Relaxed surfaces of Cd4ZnO5 (R3m)

Miller indices refer to the conventional cell with roughly a = 3.6 Å, c = 44.2 Å. A slab's termination, or an adsorbate's site, needn't be the most stable one. Unless it was free, the lattice is the bulk crystal's, which may come from another functional.

A (11-20) slab (24 Cd, 30 O and 6 Zn atoms), relaxed in r2SCAN:
60
Lattice="6.0435 0 0 2.0145 14.5467 0 0 0 23.1031" pbc="T T F"
O 5.986 2.192 7.045
O 3.973 13.718 7.031
O 6.027 10.649 7.057
O 2.001 7.609 7.16
Cd 4.234 11.679 7.24
Cd 0.127 0.133 7.269
Cd 6.225 8.6 7.329
Cd 4.162 3.097 7.396
O 3.819 5.109 7.738
Zn 2.127 5.901 7.864
Cd 3.1 8.57 8.794
O 3.069 10.74 8.839
Cd 7.071 11.509 8.78
O 7.025 13.697 8.828
Cd 4.986 14.489 8.816
O 2.934 2.115 8.918
Cd 0.936 2.964 8.85
O 5.092 7.715 8.968
Zn 5.008 5.773 9.139
O 0.887 5.151 9.157
O 5.926 2.139 10.618
O 2.102 7.727 10.61
O 6.096 10.741 10.626
O 3.985 13.708 10.633
Cd 3.894 2.972 10.718
Cd 6.122 8.55 10.73
Cd 4.039 11.516 10.672
Cd 7.973 14.493 10.672
O 3.953 5.185 10.782
Zn 2.009 5.776 10.772
O 0.931 5.185 12.321
Zn 5.031 5.776 12.331
Cd 0.872 2.972 12.385
Cd 3.1 8.55 12.373
Cd 7.061 11.516 12.431
Cd 4.951 14.493 12.431
O 2.904 2.139 12.485
O 5.124 7.727 12.493
O 3.075 10.741 12.477
O 7.007 13.708 12.47
O 3.909 5.151 13.946
Zn 1.986 5.773 13.964
O 2.071 7.715 14.135
O 5.956 2.115 14.185
Cd 3.957 2.964 14.253
Cd 6.121 8.57 14.309
O 6.091 10.74 14.264
Cd 4.049 11.509 14.323
O 4.003 13.697 14.275
Cd 8.008 14.489 14.287
Zn 5.149 5.901 15.239
O 0.797 5.109 15.365
Cd 1.14 3.097 15.707
Cd 3.149 0.133 15.834
Cd 3.204 8.6 15.774
O 5.023 7.609 15.943
Cd 7.256 11.679 15.863
O 3.005 10.649 16.046
O 2.965 2.192 16.058
O 6.995 13.718 16.072

A (0 1 -1 20) slab (24 Cd, 30 O and 6 Zn atoms), relaxed in r2SCAN with the first 20 atoms held:
60
Lattice="3.4892 0 0 0 24.8481 0 0 0 23.5839" pbc="T T F"
O 0 16.637 10.728
Cd 1.745 17.936 10.807
O 0 21.662 10.805
O 0 1.847 10.892
Zn 1.745 13.054 10.929
Cd 1.745 22.969 10.895
Cd 1.745 3.154 10.982
O 0 6.88 10.98
Cd 1.745 8.189 11.073
O 0 11.926 11.087
O 1.745 14.187 12.497
Cd 0 15.486 12.576
O 1.745 19.212 12.574
O 1.745 4.43 12.749
Zn 0 10.604 12.698
Cd 0 20.519 12.664
O 1.745 24.245 12.661
Cd 0 0.704 12.751
Cd 0 5.739 12.842
O 1.745 9.476 12.856
O 0 1.913 7.227
O 0 21.689 7.247
O 0 6.931 7.327
O 0 11.927 7.374
Cd 1.745 3.012 7.494
Cd 1.745 22.777 7.498
Cd 1.745 8.029 7.596
Cd 1.745 13.025 7.585
O 0 16.553 7.701
Zn 1.745 17.332 7.848
O 1.745 18.991 8.872
Cd 0 20.33 8.927
Cd 0 0.679 9.014
Cd 0 5.695 9.121
O 1.745 24.23 9.094
O 1.745 4.389 9.157
O 1.745 9.43 9.243
Cd 0 10.733 9.209
Zn 0 15.338 9.262
O 1.745 14.315 9.367
O 0 11.682 14.322
Cd 1.745 12.975 14.345
O 0 7.248 14.446
O 0 16.701 14.403
Cd 1.745 18.007 14.44
Zn 1.745 8.25 14.454
O 0 21.718 14.498
Cd 1.745 23.023 14.513
O 0 2.004 14.598
Cd 1.745 3.338 14.668
Zn 0 5.838 15.811
O 1.745 5.099 15.993
Cd 0 10.28 15.978
Cd 0 15.24 16.003
Cd 0 0.459 16.109
Cd 0 20.266 16.103
O 1.745 9.176 16.167
O 1.745 14.133 16.2
O 1.745 19.159 16.293
O 1.745 24.207 16.346

A (11-23) slab (24 Cd, 30 O and 6 Zn atoms), relaxed in r2SCAN with the first 24 atoms held:
60
Lattice="6.0435 0 0 -1.0073 14.6509 0 0 0 24.5112" pbc="T T F"
O 3.022 1.548 10.292
Cd 1.007 2.383 10.392
O 1.007 4.567 10.654
Zn 5.036 5.095 10.718
O 5.036 7.016 10.948
Cd 3.022 7.835 11.046
O 3.022 9.999 11.306
Cd 1.007 10.831 11.406
O 1.007 12.995 11.665
Cd 5.036 13.827 11.765
O 0 1.34 12.024
Cd 4.029 2.175 12.125
O 4.029 4.359 12.387
Zn 2.015 4.888 12.45
O 2.015 6.808 12.68
Cd 0 7.628 12.779
O 0 9.791 13.038
Cd 4.029 10.623 13.138
O 4.029 12.787 13.397
Cd 2.015 13.619 13.497
O 3.022 1.132 13.757
Cd 1.007 1.968 13.857
O 1.007 4.152 14.119
Zn 5.036 4.68 14.182
O 5.116 7.238 7.424
Cd 3.275 8.165 7.686
O 3.08 10.245 7.734
O 0.852 4.376 7.789
Zn 5.453 5.465 7.786
Cd 1.288 11.236 8.059
O 1.062 13.294 8.142
Cd -0.795 14.144 8.465
O 5.92 1.492 8.733
Cd 4.23 2.646 8.8
Zn 2.031 5.196 9.018
O 3.987 4.731 9.054
O 2.064 7.171 9.181
Cd 0.059 8.005 9.237
O 0.059 10.167 9.526
Cd 4.061 10.931 9.56
O 4.025 13.079 9.95
Cd 2.064 14.042 9.943
O 5.064 6.615 14.485
Cd 3.059 7.476 14.531
O 3.057 9.641 14.876
Cd 1.011 10.399 14.936
Cd 5.071 13.198 15.225
O 1.126 12.617 15.296
Zn 2.307 4.734 15.445
O 5.918 0.811 15.49
O 3.944 3.833 15.522
Cd 3.955 1.746 15.694
Cd 0.225 7.329 16.133
O 2.093 6.404 16.204
O 0.066 9.358 16.611
Cd 4.246 10.284 16.561
Cd 2.392 13.25 16.942
Cd 1.237 0.876 16.956
O 4.239 12.337 17.059
O 3.137 0.658 17.504
